Computed properties of Ta3Ir2In3 (P-62m)

This crystal was derived from Ti3Ir2In3 (P-62m; itself a constructed crystal) by replacing Ti by Ta.

Structure relaxed by r2SCAN in our DFT code. Relaxed separately: PBEsol (our DFT code).

Computing times, on virtual CPUs of a shared AMD EPYC server
Method | k-points | One run
r2SCAN (our DFT code) | 7×7×14 | 1.8 min on 1 CPU
PBEsol (our DFT code) | 7×7×14 | 74 s on 1 CPU
MS2 (VASP) | 7×7×14 | not given
mBEEF (VASP) | 7×7×14 | not given
HSE06 (our DFT code) | 6×6×11 | 2.4 min on 8 CPUs
HISS (our DFT code) | 6×6×11 | 3 min on 8 CPUs
One run is the wall time to compute the 8-atom cell from scratch, at fixed geometry with those k-points, plus any analysis of its bands, orbitals and charges, which differs between methods.

The resistivity is only the part that phonons cause in a perfect, ordered crystal, by the Boltzmann equation with harmonic phonons and no thermal expansion. In tests, half of 74 compounds measured 1.1 to 2 times r2SCAN's value, or 1.2 to 2.1 times PBEsol's, in part from their defects. A quarter measured more, carbides often several times as much, and a few about a third less than was computed. Spin-orbit coupling is left out, and can matter with Ir or Ta: in tests with Ta, W, Re, Ir and Pt, leaving it out put the resistivity 4 to 36% low. The mean over directions is the inverse of the mean conductivity, and is near a polycrystal's value.

The crystal is hexagonal (P-62m). Its primitive cell in POSCAR format:
Ta3Ir2In3
1.0
7.6061 0 0
-3.803 6.5871 0
0 0 2.9135
Ta In Ir
3 3 2
Direct
0 0.6044 0
0.6044 0 0
0.3956 0.3956 0
0 0.2408 0.5
0.2408 0 0.5
0.7592 0.7592 0.5
0.6667 0.3333 0.5
0.3333 0.6667 0.5

Formation energy (eV/atom): r2SCAN gives −0.259, PBEsol gives −0.209
Volume per atom (Å³): r2SCAN gives 18.25, PBEsol gives 17.95
Resistivity from phonons at 300 K (mean over directions), in μΩ cm: r2SCAN gives 79.1, PBEsol gives 69.3
Bulk modulus (GPa): PBEsol gives 188

It has no band gap in r2SCAN. It has none in HSE06 or HISS either.

At 0 K, r2SCAN finds no imaginary vibration in a supercell of 128 atoms, though the machine-learned potential SevenNet-l3i5 finds it unstable, with imaginary vibration at the zone centre (down to 55i cm⁻¹).